Relaxed structures from a DFT study of an N dangling bond (backed by three Ga) near the interface of SiO2 on the polar faces of Al0.25Ga0.75N

They can include metastable forms and reference structures, such as a clean host or a free molecule. Learned potentials proposed many of the starting structures, and made any amorphous part.

A reaction's end (Al20Ga59H7N75O73Si33, charge +1), relaxed in r2SCAN:
267
Lattice="11.4786 0 0 -0.4415 11.4701 0 0.8757 -0.6175 24.9292" pbc="T T T"
N 2.279 8.835 0.446
N 8.485 7.173 0.488
N 4.64 11.042 0.577
N 9.382 4.153 0.681
N 6.22 4.896 0.745
N 3.289 5.707 0.66
N 0.147 6.435 0.688
N 5.419 7.941 0.672
N 7.787 10.32 0.848
N 1.855 0.391 0.868
N 10.368 1.125 0.932
N 7.23 1.895 0.871
N 0.995 3.388 0.875
N 10.734 9.549 0.861
N 4.118 2.655 1.038
Ga 3.736 0.809 1.231
Ga 1.908 7.02 1.246
Ga 10.282 7.702 1.235
Ga 4.083 9.289 1.208
Ga 11.127 4.702 1.345
Ga 8.019 5.406 1.253
Ga 7.216 8.514 1.308
Al 1.029 10.044 1.293
Ga 6.798 0.075 1.352
Ga 9.014 2.389 1.411
Ga 2.771 3.97 1.37
Al 5.001 6.183 1.358
Al 9.48 10.849 1.449
Al 0.582 1.643 1.47
Ga 5.898 3.15 1.456
N 8.029 5.454 3.237
N 1.968 7.013 3.237
N 10.27 7.719 3.214
N 4.101 9.23 3.212
N 1.095 9.981 3.206
N 6.775 0.09 3.301
N 3.719 0.862 3.26
N 0.619 1.641 3.33
N 2.803 4.002 3.333
N 11.159 4.695 3.289
N 4.997 6.226 3.26
N 7.156 8.486 3.256
N 9.441 10.797 3.32
N 8.974 2.408 3.353
N 5.908 3.211 3.393
Ga 1.939 0.326 3.867
Ga 10.317 1.123 3.939
Ga 4.119 2.662 3.922
Ga 1.022 3.438 3.934
Ga 9.383 4.215 3.928
Al 6.313 4.986 3.906
Al 3.258 5.757 3.892
Ga 0.161 6.485 3.874
Ga 8.511 7.225 3.894
Al 5.42 7.993 3.86
Al 2.379 8.759 3.876
Ga 10.775 9.499 3.868
Ga 7.659 10.273 3.921
Ga 4.575 11.02 3.902
Ga 7.208 1.876 3.959
N 1.944 0.346 5.816
N 6.322 4.978 5.805
N 3.23 5.759 5.797
N 0.186 6.458 5.848
N 8.522 7.252 5.848
N 5.413 8.032 5.773
N 2.404 8.741 5.804
N 10.775 9.517 5.815
N 10.319 1.118 5.872
N 7.189 1.847 5.897
N 4.114 2.655 5.867
N 0.998 3.451 5.869
N 9.44 4.221 5.874
N 7.622 10.314 5.877
N 4.595 11.016 5.872
Al 11.183 4.705 6.449
Al 1.927 6.988 6.418
Al 4.139 9.259 6.448
Al 6.765 0.093 6.48
Ga 3.703 0.849 6.476
Ga 0.619 1.629 6.468
Ga 8.98 2.405 6.457
Ga 5.895 3.194 6.484
Ga 2.784 3.964 6.451
Ga 8.077 5.469 6.515
Ga 5.008 6.252 6.497
Ga 10.303 7.747 6.462
Ga 7.173 8.51 6.498
Ga 1.059 10.032 6.454
Ga 9.431 10.783 6.453
N 11.188 4.672 8.336
N 1.935 6.966 8.32
N 6.763 0.113 8.378
N 3.677 0.893 8.43
N 0.656 1.583 8.413
N 8.978 2.389 8.378
N 5.867 3.232 8.439
N 2.815 3.924 8.387
N 10.281 7.777 8.411
N 4.181 9.239 8.364
N 1.072 10.1 8.421
N 9.443 10.771 8.39
N 8.037 5.45 8.468
N 5.062 6.251 8.494
N 7.136 8.487 8.465
Al 4.121 2.681 8.945
Ga 0.125 6.47 8.941
Ga 2.385 8.765 8.923
Ga 10.312 1.106 8.976
Ga 7.208 1.913 9.028
Ga 1.038 3.396 9.035
Ga 9.419 4.173 9.017
Ga 3.277 5.69 9.033
Ga 7.661 10.288 9.008
Ga 4.564 11.049 9.033
Al 1.964 0.374 9.052
Al 6.321 4.955 9.133
Ga 8.518 7.247 9.105
Ga 10.784 9.544 9.081
Al 5.424 8.014 9.153
N 4.09 2.734 10.782
N 10.306 1.124 10.879
N 9.44 4.108 10.93
N 0.159 6.496 10.867
N 2.366 8.693 10.86
N 7.699 10.296 10.927
N 1.999 0.396 11.001
N 7.258 1.92 10.979
N 0.998 3.312 10.981
N 3.207 5.725 11.021
N 8.54 7.251 11.05
N 4.538 11.029 11.021
N 6.321 4.936 11.096
N 5.347 8.083 11.149
N 10.835 9.586 11.086
Al 1.881 6.96 11.199
Ga 6.797 0.118 11.533
Ga 3.812 1.009 11.524
Ga 11.206 4.677 11.518
Al 0.556 1.541 11.566
Al 9.025 2.372 11.564
Ga 5.824 3.087 11.588
Ga 1.19 10.06 11.592
Ga 9.437 10.838 11.555
Ga 2.754 3.897 11.655
Ga 8.161 5.413 11.661
Ga 10.335 7.745 11.737
Ga 7.219 8.547 11.697
Al 3.948 9.342 11.666
Ga 4.979 6.218 11.808
O 5.068 1.974 13.035
O 2.681 9.764 13.113
O 11.717 0.943 13.179
H 2.789 3.785 13.178
O 6.948 -0.059 13.303
O 9.323 2.136 13.254
O 11.405 5.143 13.256
H 10.534 7.855 13.258
O 8.713 5.241 13.371
O 7.526 8.92 13.465
O 4.995 6.013 13.63
O 9.089 11.039 13.748
Si 10.305 1.082 13.969
Si 7.501 10.413 14.06
Si 10.104 5.233 14.191
Si 5.213 2.272 14.649
O 3.288 7.694 14.583
Si 3.016 9.276 14.683
O 6.401 3.405 14.759
O 4.405 10.039 14.921
Si 4.15 6.358 14.963
O 3.745 2.731 15.153
O 10.175 4.002 15.225
O 10.107 6.556 15.161
O 3.006 5.238 15.269
O 10.642 1.46 15.501
O 5.61 1.017 15.573
O 6.92 10.479 15.582
O 1.171 3.239 15.697
Si 2.704 3.753 15.848
O 1.907 9.529 15.829
O 7.77 5.587 15.874
Si 5.37 10.918 15.877
Si 11.085 2.953 16.022
Si 7.135 4.073 16.056
O 5.056 6.605 16.326
Si 8.959 6.67 16.282
O 8.651 8.267 16.512
O 8.146 3.011 16.738
O 10.945 9.64 16.654
O 5.929 4.283 17.124
Si 0.991 9.384 17.176
O 2.985 3.775 17.42
Si 9.492 9.387 17.352
O 4.858 10.581 17.368
O 10.635 3.067 17.584
O 8.646 10.748 17.625
Si 5.602 5.78 17.652
O 9.483 6.176 17.735
O 1.104 7.931 17.934
Si 9.077 2.97 18.078
O 1.459 10.536 18.241
O 6.936 6.292 18.473
O 4.407 5.649 18.723
Si 3.159 4.614 18.77
Si 5.384 -0.441 18.922
O 8.896 1.591 18.879
Si 8.442 5.784 18.918
O 9.884 8.898 18.852
Si 8.494 0.039 18.953
O 1.857 5.544 19.011
O 6.92 -0.073 19.141
O 8.583 4.171 19.065
O 4.52 0.916 19.167
Si 1.404 7.068 19.302
Si 1.685 -0.355 19.755
O 3.442 3.447 19.848
O 4.466 9.763 19.842
O 2.094 1.2 19.94
Si 3.579 1.862 20.103
O 2.614 7.833 20.059
Si 9.961 9.836 20.185
O 11.191 10.875 20.17
O 8.915 6.5 20.284
O 11.59 6.883 20.284
O 8.662 10.775 20.269
Si 3.265 9.141 20.744
O 2.146 10.307 20.827
Si 10.197 7.125 21.056
O 10.061 8.718 21.329
O 4.248 1.851 21.583
O 5.991 -0.105 22.059
O 3.63 8.744 22.289
O 10.109 6.453 22.569
Si 5.187 1.14 22.662
O 5.397 4.306 23.1
O 6.181 8.664 23.119
O 2.765 4.807 23.233
O 1.534 7.303 23.216
O 11.475 4.249 23.282
O 10.194 1.897 23.383
O 8.752 4.059 23.367
O 7.409 6.27 23.396
O 1.568 0.88 23.501
H 3.343 2.841 23.537
O 4.679 6.674 23.535
Ga 6.052 10.393 23.51
O 8.235 -0.536 23.592
O 6.254 1.963 23.604
O 8.746 8.343 23.567
Si 2.659 8.375 23.557
O 10.362 10.345 23.621
O 4.16 0.341 23.696
Ga 6.985 3.772 23.744
Ga 1.164 5.571 23.653
Si 8.965 6.76 23.677
O 1.859 9.802 23.703
Si 10.191 3.444 23.791
Si 4.218 5.126 23.773
Si 6.165 7.269 23.819
Ga 11.291 0.591 23.878
Si 2.665 -0.137 24.036
Si 8.888 9.866 24.006
H 3.756 2.522 24.069
H 8.09 1.239 24.776
H 1.868 2.731 24.782
H 11.564 9.033 24.77

A reaction's end (Al20Ga59H7N75O73Si33, charge +1), relaxed in r2SCAN:
267
Lattice="11.4786 0 0 -0.4415 11.4701 0 0.8757 -0.6175 24.9292" pbc="T T T"
N 2.281 8.822 0.424
N 8.482 7.157 0.478
N 4.608 11.045 0.565
N 9.381 4.138 0.656
N 6.203 4.875 0.686
N 3.286 5.683 0.671
N 0.141 6.426 0.676
N 5.414 7.921 0.667
N 1.868 0.401 0.846
N 7.209 1.888 0.848
N 1.012 3.377 0.831
N 10.739 9.547 0.833
N 7.772 10.308 0.826
N 10.359 1.113 0.912
N 4.11 2.67 0.934
Ga 8.018 5.391 1.242
Ga 10.279 7.699 1.233
Ga 4.078 9.286 1.212
Ga 6.78 0.066 1.345
Ga 3.727 0.82 1.32
Ga 11.133 4.682 1.33
Ga 1.887 7.027 1.263
Ga 7.215 8.504 1.308
Al 1.034 10.052 1.28
Ga 9.001 2.372 1.398
Ga 2.76 3.941 1.423
Al 5.005 6.169 1.363
Al 9.471 10.838 1.433
Al 0.576 1.637 1.452
Ga 5.888 3.144 1.486
N 8.014 5.435 3.217
N 1.963 6.999 3.231
N 10.263 7.708 3.201
N 7.148 8.473 3.247
N 4.095 9.214 3.204
N 1.091 9.972 3.188
N 6.762 0.077 3.288
N 3.715 0.841 3.277
N 0.615 1.632 3.31
N 8.962 2.393 3.334
N 2.795 3.987 3.342
N 11.155 4.679 3.268
N 4.993 6.204 3.251
N 9.432 10.783 3.301
N 5.896 3.198 3.388
Ga 1.936 0.317 3.881
Ga 10.313 1.112 3.93
Ga 4.11 2.642 3.943
Ga 1.015 3.424 3.944
Ga 9.377 4.197 3.919
Al 6.305 4.964 3.918
Al 3.25 5.736 3.903
Ga 0.15 6.468 3.874
Ga 8.503 7.21 3.889
Al 5.413 7.978 3.861
Al 2.371 8.751 3.876
Ga 10.77 9.491 3.863
Ga 7.651 10.265 3.917
Ga 4.564 11.009 3.919
Ga 7.199 1.863 3.962
N 1.929 0.332 5.819
N 6.315 4.967 5.806
N 3.224 5.75 5.798
N 0.179 6.444 5.838
N 8.515 7.237 5.836
N 5.405 8.018 5.768
N 2.396 8.73 5.797
N 10.767 9.505 5.805
N 10.31 1.106 5.858
N 7.181 1.832 5.892
N 4.106 2.643 5.874
N 0.986 3.438 5.868
N 9.432 4.209 5.86
N 7.614 10.302 5.867
N 4.59 11 5.877
Al 1.92 6.977 6.42
Al 6.757 0.081 6.484
Ga 3.691 0.834 6.48
Ga 0.607 1.616 6.474
Ga 8.972 2.392 6.457
Ga 5.889 3.18 6.491
Ga 2.772 3.953 6.456
Al 11.174 4.69 6.452
Ga 8.071 5.457 6.518
Ga 5.002 6.24 6.505
Ga 10.295 7.736 6.458
Ga 7.167 8.499 6.497
Al 4.133 9.246 6.452
Ga 1.049 10.023 6.457
Ga 9.423 10.774 6.45
N 11.178 4.664 8.333
N 1.925 6.958 8.317
N 6.756 0.103 8.377
N 3.668 0.882 8.43
N 0.645 1.573 8.413
N 8.972 2.381 8.372
N 5.86 3.223 8.44
N 2.806 3.915 8.387
N 10.272 7.766 8.402
N 4.172 9.227 8.364
N 1.063 10.088 8.419
N 9.434 10.763 8.382
N 8.03 5.44 8.466
N 5.055 6.242 8.495
N 7.129 8.477 8.458
Al 4.112 2.672 8.946
Ga 0.115 6.46 8.944
Ga 2.376 8.753 8.925
Al 1.953 0.365 9.048
Ga 10.304 1.098 8.977
Ga 7.204 1.904 9.028
Ga 1.027 3.388 9.038
Ga 9.412 4.162 9.022
Ga 3.267 5.682 9.037
Ga 7.654 10.278 9.007
Ga 4.558 11.038 9.031
Al 6.316 4.947 9.138
Ga 8.511 7.237 9.107
Ga 10.773 9.533 9.077
Al 5.418 8.005 9.155
N 4.084 2.725 10.782
N 10.299 1.117 10.88
N 9.431 4.102 10.932
N 0.151 6.487 10.865
N 2.358 8.684 10.863
N 7.691 10.288 10.923
N 1.989 0.387 10.996
N 7.254 1.913 10.976
N 0.992 3.307 10.982
N 3.2 5.72 11.021
N 8.533 7.242 11.047
N 4.532 11.022 11.018
N 6.315 4.93 11.098
N 5.342 8.078 11.146
N 10.824 9.577 11.075
Al 1.87 6.95 11.203
Ga 6.793 0.111 11.53
Ga 3.801 0.998 11.506
Ga 11.197 4.67 11.522
Ga 9.431 10.83 11.545
Al 0.549 1.538 11.563
Al 9.02 2.367 11.562
Ga 5.819 3.081 11.584
Ga 1.174 10.051 11.573
Ga 2.746 3.889 11.661
Ga 8.162 5.407 11.669
Ga 10.328 7.738 11.745
Ga 7.217 8.539 11.694
Al 3.943 9.336 11.668
Ga 4.973 6.214 11.803
O 5.083 1.984 13.038
O 2.7 9.757 13.118
O 11.718 0.953 13.181
H 2.795 3.785 13.181
O 6.945 -0.07 13.3
O 9.313 2.133 13.255
O 11.405 5.137 13.26
H 10.539 7.855 13.257
O 8.709 5.265 13.383
O 7.53 8.912 13.464
O 4.982 6.037 13.63
O 9.094 11.036 13.739
Si 10.302 1.082 13.963
Si 7.509 10.408 14.049
Si 10.102 5.24 14.19
Si 5.223 2.284 14.647
O 3.274 7.704 14.631
Si 3.027 9.291 14.692
O 6.399 3.428 14.768
O 4.422 10.044 14.933
Si 4.147 6.368 14.969
O 3.75 2.725 15.154
O 10.169 4.003 15.225
O 10.124 6.554 15.178
O 3.011 5.239 15.28
O 10.636 1.459 15.499
O 5.633 1.031 15.571
O 6.943 10.485 15.578
O 1.169 3.237 15.695
Si 2.703 3.748 15.834
O 1.922 9.576 15.841
O 7.776 5.603 15.903
Si 5.397 10.932 15.867
Si 11.08 2.954 16.014
Si 7.14 4.087 16.063
O 5.065 6.611 16.328
Si 8.977 6.679 16.291
O 8.678 8.28 16.529
O 8.144 3.017 16.744
O 10.957 9.688 16.667
O 5.937 4.29 17.141
Si 1.004 9.424 17.181
O 2.987 3.761 17.412
Si 9.508 9.407 17.363
O 4.902 10.604 17.368
O 10.635 3.064 17.582
O 8.645 10.756 17.645
Si 5.609 5.791 17.652
O 9.491 6.193 17.754
O 1.105 7.963 17.929
Si 9.079 2.977 18.078
O 1.477 10.564 18.266
O 6.933 6.3 18.494
Si 3.15 4.631 18.738
O 4.401 5.662 18.716
Si 5.412 -0.461 18.927
O 8.885 1.605 18.891
Si 8.443 5.793 18.923
O 9.918 8.927 18.865
Si 8.508 0.048 18.975
O 1.844 5.553 18.973
O 8.585 4.179 19.07
O 6.937 -0.089 19.202
O 4.543 0.899 19.195
Si 1.397 7.078 19.28
Si 1.728 -0.352 19.79
O 3.441 3.474 19.835
O 4.484 9.717 19.803
O 2.146 1.204 20.015
O 2.613 7.819 20.048
Si 3.62 1.893 20.089
Si 9.995 9.852 20.203
O 11.24 10.875 20.226
O 8.911 6.504 20.297
O 11.591 6.885 20.273
O 8.707 10.807 20.289
Si 3.297 9.111 20.73
O 2.205 10.3 20.839
Si 10.202 7.13 21.052
O 10.07 8.72 21.338
O 4.417 2.018 21.536
O 5.823 -0.264 22.061
O 3.655 8.667 22.268
H 4.913 3.563 22.384
Si 5.256 1.118 22.585
O 10.129 6.454 22.569
O 5.273 4.191 23.057
O 6.158 8.61 23.11
O 1.551 7.298 23.213
O 8.798 4.08 23.318
O 11.491 4.229 23.252
O 2.726 4.708 23.275
O 10.181 1.881 23.364
O 6.399 1.99 23.354
O 7.405 6.208 23.388
O 1.54 0.882 23.483
O 4.733 6.566 23.503
Si 2.667 8.388 23.541
Ga 6.015 10.335 23.518
O 8.193 -0.578 23.554
O 8.706 8.307 23.555
O 10.33 10.324 23.598
O 4.115 0.623 23.684
Ga 7.074 3.704 23.726
Ga 1.136 5.574 23.651
Si 8.967 6.729 23.668
O 1.956 9.857 23.653
Si 10.214 3.425 23.771
Si 4.125 5.12 23.846
Si 6.182 7.231 23.827
Ga 11.274 0.565 23.863
Si 2.696 -0.068 24.019
Si 8.857 9.839 23.984
H 1.904 2.734 24.735
H 11.556 9.025 24.742
H 8.068 1.226 24.752
H 5.074 2.073 24.852

A reaction's end (Al20Ga59H7N75O73Si33, charge +1), relaxed in r2SCAN:
267
Lattice="11.4786 0 0 -0.4415 11.4701 0 0.8757 -0.6175 24.9292" pbc="T T T"
N 8.467 7.167 0.491
N 2.266 8.817 0.452
N 4.594 11.043 0.58
N 9.385 4.142 0.681
N 3.273 5.694 0.713
N 0.141 6.423 0.717
N 5.392 7.918 0.687
N 6.223 4.879 0.75
N 10.73 9.547 0.845
N 7.753 10.311 0.835
N 1.842 0.389 0.864
N 10.35 1.12 0.941
N 7.209 1.885 0.863
N 1.008 3.37 0.854
N 4.113 2.666 1.071
Ga 10.273 7.694 1.235
Ga 4.067 9.291 1.22
Ga 3.728 0.884 1.282
Ga 11.141 4.67 1.348
Ga 8.003 5.382 1.255
Ga 1.91 6.997 1.276
Ga 7.187 8.502 1.311
Al 1.029 10.05 1.295
Ga 6.755 0.076 1.352
Ga 8.983 2.379 1.415
Ga 2.806 3.905 1.398
Al 4.994 6.144 1.376
Al 9.458 10.839 1.436
Al 0.578 1.637 1.472
Ga 5.838 3.131 1.472
N 8.025 5.428 3.246
N 10.261 7.695 3.217
N 4.093 9.193 3.226
N 1.08 9.953 3.212
N 6.76 0.062 3.307
N 3.702 0.789 3.305
N 0.611 1.618 3.338
N 11.148 4.666 3.294
N 4.992 6.191 3.283
N 1.957 6.99 3.265
N 7.146 8.46 3.26
N 9.428 10.77 3.313
N 8.966 2.381 3.36
N 5.927 3.187 3.425
N 2.766 3.996 3.38
Ga 4.106 2.628 3.84
Ga 1.939 0.3 3.877
Ga 10.311 1.099 3.93
Ga 1.021 3.418 3.947
Ga 9.376 4.187 3.927
Al 6.31 4.944 3.917
Al 3.246 5.718 3.91
Ga 0.153 6.452 3.872
Ga 8.502 7.194 3.886
Al 5.41 7.956 3.859
Al 2.369 8.732 3.879
Ga 10.764 9.474 3.859
Ga 7.645 10.25 3.911
Ga 4.555 10.99 3.914
Ga 7.194 1.854 3.963
N 1.927 0.307 5.837
N 6.326 4.945 5.828
N 3.231 5.727 5.828
N 5.413 7.993 5.781
N 2.4 8.7 5.817
N 10.763 9.475 5.82
N 10.308 1.08 5.878
N 7.19 1.805 5.912
N 4.11 2.616 5.857
N 0.985 3.414 5.891
N 9.438 4.185 5.884
N 0.182 6.413 5.863
N 8.518 7.209 5.851
N 7.62 10.274 5.881
N 4.597 10.972 5.898
Ga 3.699 0.819 6.447
Ga 2.784 3.914 6.432
Al 1.923 6.943 6.423
Ga 10.297 7.698 6.447
Al 4.14 9.219 6.437
Ga 1.053 9.993 6.427
Ga 9.425 10.748 6.442
Al 6.763 0.057 6.469
Ga 0.61 1.596 6.455
Ga 8.971 2.373 6.452
Ga 5.883 3.15 6.462
Al 11.178 4.658 6.462
Ga 8.078 5.427 6.519
Ga 5.011 6.212 6.492
Ga 7.174 8.468 6.481
N 1.93 6.912 8.345
N 6.768 0.071 8.377
N 3.672 0.843 8.445
N 0.647 1.548 8.413
N 8.977 2.359 8.386
N 5.871 3.186 8.45
N 2.815 3.87 8.399
N 11.185 4.617 8.365
N 10.277 7.711 8.41
N 4.187 9.185 8.364
N 1.071 10.041 8.402
N 9.441 10.73 8.407
N 8.048 5.402 8.489
N 5.072 6.203 8.508
N 7.143 8.434 8.463
Ga 10.314 1.089 8.941
Al 4.128 2.636 8.932
Ga 0.117 6.409 8.945
Ga 2.389 8.718 8.894
Al 1.937 0.319 8.995
Ga 7.215 1.869 9.02
Ga 1.043 3.348 9.047
Ga 9.42 4.127 9.049
Ga 3.29 5.632 9.013
Ga 10.796 9.471 9.017
Ga 7.641 10.235 8.974
Ga 4.575 10.995 8.986
Al 6.334 4.906 9.129
Ga 8.516 7.193 9.112
Al 5.435 7.964 9.135
N 4.106 2.661 10.798
N 2.374 8.639 10.841
N 10.31 1.092 10.87
N 0.167 6.428 10.889
N 7.682 10.242 10.916
N 1.949 0.322 10.952
N 7.283 1.863 10.983
N 1.013 3.252 11.029
N 9.45 4.058 10.989
N 3.23 5.667 11.027
N 10.844 9.502 11.039
N 4.551 10.973 11.012
N 6.346 4.887 11.11
Al 1.899 6.901 11.134
N 8.546 7.194 11.074
N 5.365 8.045 11.141
Ga 3.746 0.899 11.324
Ga 9.456 10.768 11.291
Ga 6.803 0.079 11.553
Al 0.55 1.472 11.573
Al 9.033 2.314 11.592
Ga 5.852 3.037 11.579
Ga 11.224 4.626 11.552
Al 3.956 9.285 11.611
Ga 1.179 9.989 11.557
Ga 2.781 3.839 11.662
Ga 8.183 5.365 11.705
Ga 10.344 7.692 11.732
Ga 7.236 8.5 11.711
Ga 5.007 6.182 11.761
O 5.262 2.061 13.102
O 2.593 9.781 13.07
O 11.696 0.822 13.189
H 2.893 3.759 13.188
H 10.564 7.798 13.25
O 7 -0.108 13.328
O 9.355 2.063 13.304
O 11.418 5.071 13.329
O 8.741 5.242 13.462
O 7.562 8.873 13.486
O 5.097 6.096 13.611
Si 10.298 0.961 14.003
Si 7.511 10.35 14.121
O 9.067 10.993 14.121
Si 10.132 5.287 14.248
O 3.408 7.842 14.559
Si 2.964 9.389 14.634
Si 5.412 2.328 14.671
O 6.564 3.501 14.808
Si 4.238 6.496 14.896
O 4.236 10.331 14.887
O 3.106 5.363 15.222
O 3.993 2.842 15.265
O 1.372 3.247 15.26
O 10.156 6.584 15.275
O 10.282 4.101 15.422
O 10.77 1.506 15.511
O 6.819 10.341 15.611
O 5.829 1.109 15.65
Si 11.349 2.977 15.704
Si 2.837 3.85 15.687
O 1.841 9.517 15.798
O 7.754 5.761 15.89
Si 5.345 10.972 15.87
Si 7.144 4.278 16.065
O 5.102 6.739 16.291
Si 8.982 6.759 16.349
O 8.678 8.341 16.593
O 10.917 9.78 16.689
O 8.18 3.234 16.878
O 5.965 4.428 17.181
Si 0.961 9.416 17.16
O 2.711 3.87 17.301
O 4.816 10.602 17.349
Si 9.482 9.513 17.39
O 11.448 3.085 17.543
Si 5.522 5.936 17.641
O 8.627 10.888 17.671
H 11.876 3.918 17.849
O 9.341 6.148 17.834
O 0.988 7.943 17.896
H 11.94 2.366 17.986
O 1.475 10.546 18.227
Si 8.327 3.082 18.43
O 6.782 6.507 18.531
O 4.25 5.731 18.598
Si 3.051 4.65 18.674
O 9.832 9.005 18.887
Si 4.868 10.995 18.913
Si 8.415 0.034 19.035
O 8.706 1.69 19.009
O 1.701 5.525 18.952
Si 8.253 6.016 19.031
O 4.491 0.914 19.12
O 6.856 -0.102 19.178
O 8.205 4.352 19.341
Si 1.289 7.086 19.275
Si 1.701 -0.337 19.744
O 3.418 3.454 19.676
O 4.391 9.702 19.769
O 2.083 1.24 19.863
O 2.509 7.833 20
O 11.621 -0.487 20.107
Si 3.588 1.887 20.078
O 11.463 6.871 20.222
Si 9.977 9.923 20.232
O 8.79 6.724 20.344
O 8.666 10.864 20.331
Si 3.219 9.103 20.738
O 2.127 10.308 20.809
Si 10.157 7.205 21.119
O 10.151 8.808 21.355
O 4.293 1.933 21.504
O 5.703 -0.244 22.089
O 3.607 8.618 22.221
Si 5.207 1.191 22.638
O 10.064 6.465 22.557
O 6.111 8.634 23.147
O 5.352 4.215 23.182
O 1.529 7.296 23.231
O 6.491 1.94 23.26
O 10.202 1.925 23.346
O 11.442 4.299 23.26
O 2.743 4.689 23.314
O 8.752 4.104 23.381
O 7.367 6.266 23.385
O 8.166 -0.584 23.527
O 1.517 0.841 23.459
O 4.638 6.609 23.543
O 8.731 8.329 23.536
Ga 5.969 10.377 23.529
Si 2.681 8.353 23.57
O 2.016 9.851 23.644
O 10.299 10.363 23.609
O 4.083 0.685 23.742
Ga 1.188 5.549 23.706
Si 8.916 6.739 23.697
Si 10.184 3.464 23.797
Ga 6.979 3.68 23.761
Si 4.193 5.054 23.846
Si 6.111 7.235 23.841
Ga 11.259 0.599 23.906
Si 2.693 -0.064 24.04
Si 8.831 9.855 23.998
H 8.05 1.237 24.767
H 1.916 2.731 24.758
H 11.555 9.022 24.753
